Relaxed crystal structures

RbIn3Sn (I4mm), relaxed in r2SCAN:
{"group": "I4mm", "cell": {"a": 5.114, "c": 12.141}, "sites": [["Rb", "2a", 0, 0, 0], ["In", "4b", 0, 0.5, 0.2523], ["In", "2a", 0, 0, 0.3798], ["Sn", "2a", 0, 0, 0.6177]]}

Rb2InSn3O8 (R-3m), relaxed in r2SCAN:
{"group": "R-3m", "cell": {"a": 6.492, "c": 20.462}, "sites": [["Rb", "6c", 0, 0, 0.1684], ["In", "3a", 0, 0, 0], ["Sn", "9e", 0.5, 0, 0], ["O", "6c", 0, 0, 0.3834], ["O", "18h", 0.4951, 0.5049, 0.3858]]}

Rb2K5ZnSn (P-6m2), relaxed in r2SCAN:
{"group": "P-6m2", "cell": {"a": 4.734, "c": 29.578}, "sites": [["Zn", "1c", "1/3", "2/3", 0], ["Sn", "1e", "2/3", "1/3", 0], ["Rb", "2g", 0, 0, 0.0861], ["K", "2i", "2/3", "1/3", 0.2356], ["K", "2h", "1/3", "2/3", 0.3678], ["K", "1b", 0, 0, 0.5]]}

Rb2K5MgSn (P-6m2), relaxed in r2SCAN:
{"group": "P-6m2", "cell": {"a": 4.973, "c": 28.918}, "sites": [["Mg", "1c", "1/3", "2/3", 0], ["Sn", "1e", "2/3", "1/3", 0], ["Rb", "2g", 0, 0, 0.0881], ["K", "2i", "2/3", "1/3", 0.2383], ["K", "2h", "1/3", "2/3", 0.3689], ["K", "1b", 0, 0, 0.5]]}

RbK7GaSn (P3m1), relaxed in r2SCAN:
{"group": "P3m1", "cell": {"a": 4.663, "c": 33.475}, "sites": [["Ga", "1b", "1/3", "2/3", 0.0075], ["Sn", "1c", "2/3", "1/3", 0.9984], ["K", "1a", 0, 0, 0.0784], ["K", "1c", "2/3", "1/3", 0.2017], ["K", "1b", "1/3", "2/3", 0.3193], ["K", "1a", 0, 0, 0.4362], ["K", "1c", "2/3", "1/3", 0.5536], ["K", "1b", "1/3", "2/3", 0.6705], ["Rb", "1c", "2/3", "1/3", 0.795], ["K", "1a", 0, 0, 0.9249]]}

RbK7ZnSn (R3m), relaxed in r2SCAN:
{"group": "R3m", "cell": {"a": 4.739, "c": 99.122}, "sites": [["Zn", "3a", 0, 0, 0.3333], ["Sn", "3a", 0, 0, 0.6667], ["K", "3a", 0, 0, 0.0233], ["K", "3a", 0, 0, 0.7322], ["K", "3a", 0, 0, 0.4383], ["K", "3a", 0, 0, 0.1445], ["K", "3a", 0, 0, 0.8505], ["K", "3a", 0, 0, 0.5568], ["Rb", "3a", 0, 0, 0.2651], ["K", "3a", 0, 0, 0.9767]]}

RbK7ZnSn (P3m1), relaxed in r2SCAN:
{"group": "P3m1", "cell": {"a": 4.716, "c": 33.124}, "sites": [["Zn", "1b", "1/3", "2/3", 0], ["Sn", "1c", "2/3", "1/3", -0.0001], ["K", "1a", 0, 0, 0.0705], ["K", "1c", "2/3", "1/3", 0.1969], ["K", "1b", "1/3", "2/3", 0.315], ["K", "1a", 0, 0, 0.4332], ["K", "1c", "2/3", "1/3", 0.5517], ["K", "1b", "1/3", "2/3", 0.67], ["K", "1c", "2/3", "1/3", 0.7884], ["Rb", "1a", 0, 0, 0.9222]]}

RbK7ZnSn (Ama2), relaxed in r2SCAN:
{"group": "Ama2", "cell": {"a": 7.047, "b": 7.742, "c": 44.205}, "sites": [["Zn", "4a", 0, 0, 0], ["Sn", "4b", 0.25, 0.2455, -0.0014], ["K", "4b", 0.25, 0.6664, 0.0395], ["K", "4b", 0.25, 0.1829, 0.0842], ["K", "4b", 0.25, 0.7129, 0.1501], ["K", "4b", 0.25, 0.2232, 0.2129], ["K", "4b", 0.25, 0.7247, 0.2747], ["K", "4b", 0.25, 0.2181, 0.3382], ["Rb", "4b", 0.25, 0.7009, 0.4076], ["K", "4b", 0.25, 0.1774, 0.4597]]}

RbK7ZnSn (Pbcm), relaxed in r2SCAN:
{"group": "Pbcm", "cell": {"a": 47.203, "b": 7.733, "c": 6.822}, "sites": [["Zn", "4c", 0.0564, 0.25, 0], ["Sn", "4d", 0.0591, 0.4994, 0.25], ["K", "4d", 0.0175, 0.9029, 0.25], ["K", "4d", 0.0941, 0.9264, 0.25], ["K", "4d", 0.1398, 0.4466, 0.25], ["K", "4d", 0.2027, 0.9779, 0.25], ["Rb", "4d", 0.2729, 0.4942, 0.25], ["K", "4d", 0.3428, 0.9979, 0.25], ["K", "4d", 0.4057, 0.499, 0.25], ["K", "4d", 0.4684, 0.9994, 0.25]]}
